Relaxed structures from a DFT study of these cases:
- the reaction Cu* + Cl* + C2H6(g) → Cu(C2H5)* + HCl(g) at a top Cu atom (originally bonded to 4 Cl) on CuCl2(001)
- the reaction Cu(C2H5)* + Cl* → Cu vacancy + CuCl(C2H5)(g) at a top Cu atom (originally bonded to 4 Cl) on CuCl2(001)
- the reaction Cu* + 2 Cl* → Cu vacancy + CuCl2(g) at a top Cu atom (originally bonded to 4 Cl) on CuCl2(001)
- the reaction Cu* + 2 Cl* + C2H6(g) → Cu vacancy + CuCl(C2H5)(g) + HCl(g) at a top Cu atom (originally bonded to 4 Cl) on CuCl2(001)
- the etch reaction CuCl2(s) + C2H6(g) → CuCl(C2H5)(g) + HCl(g) of bulk CuCl2 (C2/m)
- a top Cu atom (originally bonded to 4 Cl) carrying 1 C2H5 (the surface has 1 Cl fewer) on CuCl2(001)

They can include metastable forms and reference structures, such as a clean host or a free molecule. Learned potentials proposed many of the starting structures, and made any amorphous part.

A molecule (2 C, 1 Cl, 1 Cu and 5 H atoms, net moment 1 μB), relaxed in r2SCAN+rVV10:
9
pbc="F F F"
Cu -0.847 0.951 -1.281
Cl -2.751 0.557 -1.978
C 0.625 0.252 -0.309
C 0.233 -0.505 0.929
H 1.119 1.216 -0.108
H 1.198 -0.335 -1.029
H -0.37 0.098 1.608
H 1.122 -0.827 1.486
H -0.329 -1.407 0.682
